Relaxed structures: Pnma NaMgF3(010) on Pca21 ZrO2(210)

2 cells of NaMgF3(010) on 1 of ZrO2(210), with [001] along [001]; the film is strained by +4.9% and −3.5% in the plane and −0.1% along its normal. The learned potential PET-MAD placed the film on the substrate, for up to three pairs of terminations. DFT then relaxed up to 6 Å on each side of the interface, with the rest of the substrate held and the rest of the film rigid, and the same atoms of each slab alone.

The interface (60 F, 20 Mg, 20 Na, 64 O and 32 Zr atoms), relaxed in r2SCAN+rVV10:
196
Lattice="5.0854 0 0 0 11.4182 0 0 0 50.4" pbc="T T F"
O 1.183 0.812 6.793
O 0.908 6.383 6.81
Zr 0.156 10.696 7.463
Zr 2.077 5.038 7.627
O 1.365 9.082 7.6
O 0.933 3.413 7.779
O 3.963 8.962 7.778
O 3.45 3.358 7.874
O 3.495 0.03 8.185
Zr 2.285 1.734 8.227
Zr 0.126 7.461 8.333
O 3.485 6.183 8.52
Zr 2.652 9.583 9.205
O 0.988 5.552 9.337
O 0.963 10.987 9.281
Zr 4.877 3.674 9.478
O 1.147 2.076 9.916
O 1.335 8.084 10.031
O 3.71 1.989 10.132
O 3.888 8.02 10.229
O 3.226 4.455 10.541
Zr 2.62 6.39 10.569
O 3.323 10.703 10.842
Zr 5.037 0.492 10.874
Zr 2.471 2.771 11.643
O 0.657 3.892 11.568
Zr 0.025 8.291 11.91
O 0.736 10.186 11.914
O 1.272 6.563 12.223
O 1.272 1.2 12.402
O 3.814 6.478 12.386
O 3.814 1.115 12.566
O 3.252 8.909 12.849
Zr 2.551 10.823 12.875
O 3.252 3.834 13.179
Zr 0.008 4.964 13.163
O 0.709 8.336 13.948
Zr 2.551 7.206 13.964
Zr 0.008 1.347 14.252
O 0.709 3.261 14.278
O 1.272 11.055 14.561
O 1.272 5.692 14.74
O 3.814 10.97 14.724
O 3.814 5.607 14.904
O 3.252 1.983 15.187
Zr 2.551 3.897 15.213
O 3.252 8.326 15.517
Zr 0.008 9.456 15.501
Zr 2.551 0.28 16.302
O 0.709 1.41 16.286
Zr 0.008 5.839 16.59
O 0.709 7.753 16.616
O 1.272 4.129 16.899
O 3.814 4.044 17.062
O 1.272 10.184 17.079
O 3.814 10.099 17.242
O 3.252 6.475 17.525
Zr 2.551 8.389 17.551
Zr 0.008 2.53 17.839
O 3.252 1.4 17.855
Zr 2.551 4.772 18.64
O 0.709 5.902 18.624
Zr 0.008 10.331 18.928
O 0.709 0.827 18.954
O 1.272 8.621 19.237
O 1.272 3.258 19.417
O 3.814 8.536 19.401
O 3.805 3.19 19.576
O 3.24 10.954 19.831
Zr 2.574 1.438 19.878
O 3.214 5.879 20.232
Zr 5.056 7.007 20.18
Zr 2.525 9.274 20.957
O 0.714 10.407 20.963
Zr 0.051 3.342 21.218
O 0.676 5.3 21.317
O 1.333 1.646 21.581
O 3.871 1.627 21.673
O 1.234 7.742 21.745
O 3.786 7.728 21.898
Zr 2.443 6.048 22.266
O 3.468 4.129 22.386
O 3.35 10.353 22.484
Zr 0.069 0.123 22.592
O 0.818 3.426 23.224
Zr 2.599 2.254 23.336
Zr 4.979 7.924 23.629
O 0.845 9.78 23.653
O 3.611 6.275 23.916
O 3.85 0.77 24.129
O 1.061 6.25 24.06
O 1.327 0.807 24.199
Zr 4.669 4.641 24.208
Zr 2.663 10.556 24.436
O 3.455 8.755 24.716
O 3.182 3.431 24.846
F 0.406 7.917 26.062
F 4.793 5.086 26.262
F 4.324 10.763 26.276
Mg 0.737 0.679 26.377
F 0.096 2.454 26.384
Mg 1.3 6.244 26.517
F 1.859 10.388 26.465
Mg 3.888 8.831 26.611
Mg 3.471 3.222 26.734
F 2.462 1.603 27.008
F 2.18 4.636 27.123
F 2.769 7.364 27.132
Na 3.373 0.104 28.386
F 0.467 0.622 28.423
F 0.595 6.477 28.436
Na 1.102 2.974 28.463
Na 1.255 8.681 28.476
F 4.13 9.243 28.478
F 4.059 3.526 28.555
Na 3.563 5.797 28.577
F 2.049 10.227 29.916
F 2.56 1.647 29.972
F 1.989 4.497 30.021
F 2.618 7.371 30.016
Mg 1.005 0.493 30.334
Mg 3.549 3.339 30.399
Mg 1.043 6.215 30.357
Mg 3.602 9.065 30.383
F 4.544 5.074 30.74
F 0.024 2.178 30.773
F 0.069 7.911 30.765
F 4.577 10.736 30.787
F 1.516 0.318 32.269
Na 3.675 0.87 32.269
F 3.074 3.17 32.269
Na 0.918 3.725 32.268
F 1.516 6.027 32.269
Na 3.675 6.579 32.269
F 3.074 8.879 32.269
Na 0.918 9.434 32.268
F 0.035 2.191 33.771
F 4.555 5.047 33.769
F 0.035 7.9 33.771
F 4.555 10.756 33.769
Mg 1.025 0.497 34.154
Mg 3.567 3.351 34.154
Mg 1.025 6.206 34.154
Mg 3.567 9.06 34.154
F 2.578 1.657 34.538
F 2.013 4.511 34.536
F 2.578 7.366 34.538
F 2.013 10.22 34.536
Na 3.461 0.126 36.04
F 0.532 0.68 36.039
Na 1.127 2.981 36.039
F 4.059 3.535 36.039
Na 3.461 5.835 36.04
F 0.532 6.389 36.039
Na 1.127 8.691 36.039
F 4.059 9.244 36.039
F 2.577 1.66 37.539
F 2.011 4.512 37.542
F 2.577 7.369 37.539
F 2.011 10.221 37.542
Mg 1.024 0.5 37.925
Mg 3.566 3.353 37.925
Mg 1.024 6.209 37.925
Mg 3.566 9.062 37.925
F 0.034 2.192 38.309
F 4.555 5.048 38.31
F 0.034 7.901 38.309
F 4.555 10.757 38.31
F 1.515 0.317 39.823
Na 3.683 0.884 39.805
F 3.073 3.167 39.824
Na 0.907 3.741 39.801
F 1.515 6.026 39.823
Na 3.683 6.593 39.805
F 3.073 8.876 39.824
Na 0.907 9.45 39.801
F 0.06 2.212 41.332
F 4.53 5.066 41.331
F 0.06 7.921 41.332
F 4.53 10.775 41.331
Mg 1.033 0.492 41.723
Mg 3.558 3.345 41.724
Mg 1.033 6.201 41.723
Mg 3.558 9.054 41.724
F 2.608 1.633 42.09
F 1.984 4.489 42.089
F 2.608 7.342 42.09
F 1.984 10.198 42.089
Na 3.58 0.063 43.439
Na 1.008 2.919 43.441
Na 3.58 5.772 43.439
Na 1.008 8.628 43.441
F 0.616 0.702 43.612
F 3.973 3.557 43.612
F 0.616 6.411 43.612
F 3.973 9.266 43.612

The strained slab of Pnma NaMgF3(010) alone (60 F, 20 Mg and 20 Na atoms), relaxed in r2SCAN+rVV10:
100
Lattice="5.0854 0 0 0 11.4182 0 0 0 30.72" pbc="T T F"
F 5.036 2.083 6.632
F 4.645 4.937 6.629
F 5.035 7.791 6.63
F 4.643 10.647 6.632
Mg 0.938 0.477 7.098
Mg 3.657 3.332 7.097
Mg 0.938 6.187 7.098
Mg 3.656 9.041 7.098
F 2.467 1.75 7.377
F 2.129 4.605 7.378
F 2.466 7.459 7.379
F 2.128 10.313 7.378
Na 3.417 0.158 8.902
Na 1.178 3.013 8.899
Na 3.415 5.865 8.906
Na 1.179 8.721 8.903
F 0.506 0.671 8.98
F 4.088 3.525 8.98
F 0.505 6.379 8.98
F 4.089 9.234 8.981
F 2.572 1.67 10.452
F 2.022 4.525 10.453
F 2.571 7.38 10.452
F 2.022 10.234 10.454
Mg 1.02 0.506 10.87
Mg 3.573 3.359 10.87
Mg 1.02 6.214 10.87
Mg 3.573 9.069 10.87
F 0.032 2.19 11.272
F 4.561 5.045 11.271
F 0.032 7.899 11.272
F 4.562 10.754 11.272
F 1.518 0.32 12.765
Na 3.676 0.872 12.765
F 3.075 3.172 12.765
Na 0.92 3.728 12.764
F 1.518 6.029 12.765
Na 3.676 6.581 12.765
F 3.075 8.882 12.765
Na 0.92 9.437 12.764
F 0.037 2.193 14.267
F 4.556 5.049 14.266
F 0.037 7.903 14.267
F 4.556 10.758 14.266
Mg 1.026 0.499 14.65
Mg 3.568 3.353 14.651
Mg 1.026 6.208 14.65
Mg 3.568 9.062 14.651
F 2.579 1.66 15.035
F 2.014 4.513 15.032
F 2.579 7.369 15.035
F 2.014 10.223 15.032
Na 3.462 0.128 16.536
F 0.534 0.682 16.535
Na 1.129 2.984 16.535
F 4.06 3.538 16.536
Na 3.462 5.837 16.536
F 0.534 6.391 16.535
Na 1.129 8.693 16.535
F 4.06 9.247 16.536
F 2.578 1.662 18.036
F 2.013 4.514 18.038
F 2.578 7.371 18.036
F 2.013 10.223 18.038
Mg 1.025 0.502 18.421
Mg 3.567 3.355 18.421
Mg 1.025 6.211 18.421
Mg 3.567 9.064 18.421
F 0.035 2.195 18.805
F 4.556 5.05 18.806
F 0.035 7.904 18.805
F 4.556 10.759 18.806
F 1.516 0.319 20.319
Na 3.684 0.886 20.301
F 3.074 3.17 20.32
Na 0.909 3.743 20.297
F 1.516 6.028 20.319
Na 3.684 6.595 20.301
F 3.074 8.879 20.32
Na 0.909 9.452 20.297
F 0.061 2.215 21.828
F 4.532 5.069 21.828
F 0.061 7.924 21.828
F 4.532 10.778 21.828
Mg 1.034 0.494 22.219
Mg 3.559 3.347 22.22
Mg 1.034 6.203 22.219
Mg 3.559 9.056 22.22
F 2.609 1.635 22.586
F 1.985 4.491 22.585
F 2.609 7.345 22.586
F 1.985 10.2 22.585
Na 3.581 0.066 23.935
Na 1.009 2.921 23.937
Na 3.581 5.775 23.935
Na 1.009 8.63 23.937
F 0.617 0.705 24.108
F 3.974 3.559 24.108
F 0.617 6.414 24.108
F 3.974 9.269 24.108

The interface (60 F, 20 Mg, 20 Na, 64 O and 32 Zr atoms), relaxed in r2SCAN+rVV10:
196
Lattice="5.0854 0 0 0 11.4182 0 0 0 50.4" pbc="T T F"
O 1.183 0.812 6.6
O 0.908 6.383 6.618
Zr 0.156 10.696 7.271
Zr 2.077 5.038 7.434
O 1.365 9.082 7.408
O 0.933 3.413 7.587
O 3.963 8.962 7.585
O 3.45 3.358 7.681
O 3.495 0.03 7.993
Zr 2.285 1.734 8.035
Zr 0.126 7.461 8.14
O 3.485 6.183 8.328
Zr 2.652 9.583 9.013
O 0.988 5.552 9.145
O 0.963 10.987 9.089
Zr 4.877 3.674 9.286
O 1.147 2.076 9.724
O 1.335 8.084 9.838
O 3.71 1.989 9.939
O 3.888 8.02 10.037
O 3.226 4.455 10.348
Zr 2.62 6.39 10.377
O 3.323 10.703 10.65
Zr 5.037 0.492 10.682
O 0.657 3.892 11.376
Zr 2.471 2.771 11.451
Zr 0.025 8.291 11.718
O 0.736 10.186 11.721
O 1.272 6.563 12.03
O 1.272 1.2 12.21
O 3.814 6.478 12.194
O 3.814 1.115 12.374
O 3.252 8.909 12.656
Zr 2.551 10.823 12.683
O 3.252 3.834 12.986
Zr 0.008 4.964 12.97
Zr 2.551 7.206 13.772
O 0.709 8.336 13.756
Zr 0.008 1.347 14.059
O 0.709 3.261 14.086
O 1.272 11.055 14.368
O 1.272 5.692 14.548
O 3.814 10.97 14.532
O 3.814 5.607 14.712
O 3.252 1.983 14.994
Zr 2.551 3.897 15.021
O 3.252 8.326 15.324
Zr 0.008 9.456 15.308
Zr 2.551 0.28 16.11
O 0.709 1.41 16.094
Zr 0.008 5.839 16.398
O 0.709 7.753 16.424
O 1.272 4.129 16.706
O 3.814 4.044 16.87
O 1.272 10.184 16.886
O 3.814 10.099 17.05
O 3.252 6.475 17.333
Zr 2.551 8.389 17.359
Zr 0.008 2.53 17.647
O 3.252 1.4 17.663
Zr 2.551 4.772 18.448
O 0.709 5.902 18.432
Zr 0.008 10.331 18.736
O 0.709 0.827 18.762
O 1.272 8.621 19.045
O 1.272 3.258 19.224
O 3.814 8.536 19.208
O 3.816 3.184 19.386
Zr 2.564 1.458 19.693
O 3.255 10.958 19.667
O 3.211 5.871 20.03
Zr 5.051 6.988 19.979
Zr 2.516 9.25 20.752
O 0.753 10.419 20.769
Zr 0.015 3.388 21.069
O 0.674 5.302 21.111
O 1.317 1.731 21.394
O 3.865 1.604 21.484
O 1.213 7.742 21.519
O 3.742 7.663 21.706
O 3.36 4.08 22.108
Zr 2.438 5.978 22.099
O 3.419 10.246 22.331
Zr 0.086 0.147 22.363
Zr 2.631 2.308 23.143
O 0.793 3.511 23.157
Zr 4.918 7.945 23.365
O 0.873 9.755 23.479
O 3.632 6.166 23.769
O 1.047 6.356 23.832
O 3.883 0.744 23.904
O 1.387 0.791 23.868
Zr 2.665 10.506 24.21
Zr 4.801 4.665 24.399
O 3.519 8.726 24.623
O 3.324 3.361 24.711
Na 2.331 6.932 25.592
Na 0.089 1.263 25.672
F 0.567 3.452 26.145
F 3.473 11.104 26.197
F 4.186 5.627 26.338
F 0.919 8.596 26.295
Na 3.92 8.997 26.74
Na 3.451 3.405 26.86
F 2.34 1.81 27.756
F 2.725 7.561 27.866
F 2.086 4.756 27.97
F 4.859 1.534 28.097
F 1.934 10.432 28.116
Mg 3.414 0.177 28.161
Mg 0.995 3.126 28.158
Mg 1.15 8.687 28.237
Mg 3.666 5.909 28.264
F 4.567 9.935 28.603
F 4.569 4.211 28.702
F 0.083 7.1 28.673
F 3.175 0.432 30.111
F 1.495 3.124 30.091
Na 0.994 5.529 30.122
Na 0.948 11.174 30.075
Na 3.691 2.675 30.206
F 3.142 6.08 30.153
Na 3.756 8.365 30.162
F 1.575 8.862 30.157
F 0.097 1.329 31.647
F 4.616 4.182 31.645
F 0.097 7.038 31.647
F 4.616 9.892 31.645
Mg 3.628 0.169 32.03
Mg 1.086 3.023 32.03
Mg 3.628 5.878 32.03
Mg 1.086 8.732 32.03
F 2.639 1.863 32.415
F 2.074 4.718 32.412
F 2.639 7.572 32.415
F 2.074 10.427 32.412
Na 1.189 0.538 33.915
F 0.594 2.84 33.915
Na 3.522 3.394 33.916
F 4.12 5.694 33.915
Na 1.189 6.248 33.915
F 0.594 8.549 33.915
Na 3.522 9.103 33.916
F 4.12 11.403 33.915
F 2.638 1.86 35.415
F 2.073 4.717 35.419
F 2.638 7.569 35.415
F 2.073 10.426 35.419
Mg 3.627 0.167 35.801
Mg 1.085 3.02 35.801
Mg 3.627 5.876 35.801
Mg 1.085 8.729 35.801
F 0.095 1.328 36.185
F 4.616 4.181 36.186
F 0.095 7.037 36.185
F 4.616 9.89 36.186
F 3.135 0.35 37.687
Na 3.736 2.65 37.687
F 1.578 3.202 37.687
Na 0.979 5.504 37.686
F 3.135 6.059 37.687
Na 3.736 8.359 37.687
F 1.578 8.911 37.687
Na 0.979 11.213 37.686
F 0.091 1.336 39.182
F 4.623 4.189 39.182
F 0.091 7.045 39.182
F 4.623 9.898 39.182
Mg 3.634 0.165 39.579
Mg 1.082 3.018 39.579
Mg 3.634 5.874 39.579
Mg 1.082 8.727 39.579
F 2.63 1.85 39.995
F 2.085 4.705 39.991
F 2.63 7.559 39.995
F 2.085 10.414 39.991
Na 1.236 0.513 41.534
F 0.565 2.854 41.47
Na 3.476 3.369 41.537
F 4.147 5.708 41.471
Na 1.236 6.223 41.534
F 0.565 8.563 41.47
Na 3.476 9.078 41.537
F 4.147 11.417 41.471
F 2.521 1.768 43.082
F 2.19 4.625 43.086
F 2.521 7.477 43.082
F 2.19 10.334 43.086
Mg 3.716 0.189 43.349
Mg 0.997 3.043 43.35
Mg 3.716 5.898 43.349
Mg 0.997 8.752 43.35
F 0 1.447 43.833
F 4.708 4.298 43.828
F 0 7.156 43.833
F 4.708 10.008 43.828

The strained slab of Pnma NaMgF3(010) alone (60 F, 20 Mg and 20 Na atoms), relaxed in r2SCAN+rVV10:
100
Lattice="5.0854 0 0 0 11.4182 0 0 0 30.72" pbc="T T F"
F 0.661 2.814 6.617
F 4.039 5.668 6.617
F 0.661 8.524 6.617
F 4.038 11.378 6.617
Na 1.062 0.605 6.775
Na 3.639 3.46 6.776
Na 1.062 6.314 6.775
Na 3.638 9.169 6.776
F 2.669 1.895 8.138
F 2.031 4.75 8.139
F 2.668 7.604 8.137
F 2.031 10.459 8.139
Mg 3.615 0.177 8.499
Mg 1.086 3.032 8.499
Mg 3.615 5.887 8.499
Mg 1.085 8.741 8.499
F 0.113 1.311 8.901
F 4.588 4.165 8.901
F 0.113 7.02 8.902
F 4.587 9.875 8.902
F 3.131 0.357 10.405
Na 3.735 2.639 10.417
F 1.572 3.211 10.404
Na 0.968 5.493 10.416
F 3.131 6.067 10.405
Na 3.735 8.348 10.42
F 1.572 8.919 10.404
Na 0.967 11.201 10.415
F 0.092 1.329 11.919
F 4.612 4.183 11.918
F 0.092 7.039 11.919
F 4.612 9.892 11.918
Mg 3.624 0.17 12.303
Mg 1.082 3.024 12.303
Mg 3.624 5.879 12.303
Mg 1.082 8.733 12.303
F 2.635 1.863 12.687
F 2.07 4.719 12.685
F 2.635 7.572 12.687
F 2.07 10.428 12.685
Na 1.184 0.539 14.187
F 0.589 2.841 14.188
Na 3.518 3.395 14.189
F 4.115 5.694 14.188
Na 1.184 6.248 14.187
F 0.589 8.55 14.188
Na 3.518 9.104 14.189
F 4.115 11.404 14.188
F 2.634 1.861 15.688
F 2.068 4.718 15.691
F 2.634 7.57 15.688
F 2.068 10.427 15.691
Mg 3.623 0.168 16.074
Mg 1.081 3.021 16.073
Mg 3.623 5.877 16.074
Mg 1.081 8.73 16.073
F 0.091 1.328 16.457
F 4.612 4.182 16.458
F 0.091 7.037 16.457
F 4.612 9.891 16.458
F 3.131 0.351 17.96
Na 3.732 2.651 17.96
F 1.573 3.203 17.959
Na 0.975 5.504 17.959
F 3.131 6.06 17.96
Na 3.732 8.36 17.96
F 1.573 8.912 17.959
Na 0.975 11.213 17.959
F 0.086 1.337 19.454
F 4.619 4.19 19.454
F 0.086 7.046 19.454
F 4.619 9.899 19.454
Mg 3.63 0.165 19.852
Mg 1.078 3.019 19.852
Mg 3.63 5.874 19.852
Mg 1.078 8.728 19.852
F 2.625 1.851 20.267
F 2.081 4.706 20.263
F 2.625 7.56 20.267
F 2.081 10.415 20.263
F 4.143 -0.001 21.743
F 0.561 2.854 21.743
F 4.143 5.709 21.743
F 0.561 8.563 21.743
Na 1.232 0.514 21.806
Na 3.471 3.37 21.809
Na 1.232 6.223 21.806
Na 3.471 9.079 21.809
F 2.517 1.769 23.355
F 2.185 4.626 23.358
F 2.517 7.478 23.355
F 2.185 10.335 23.358
Mg 3.712 0.19 23.622
Mg 0.993 3.043 23.622
Mg 3.712 5.899 23.622
Mg 0.993 8.753 23.622
F 5.081 1.447 24.106
F 4.704 4.299 24.101
F 5.081 7.156 24.106
F 4.704 10.008 24.101
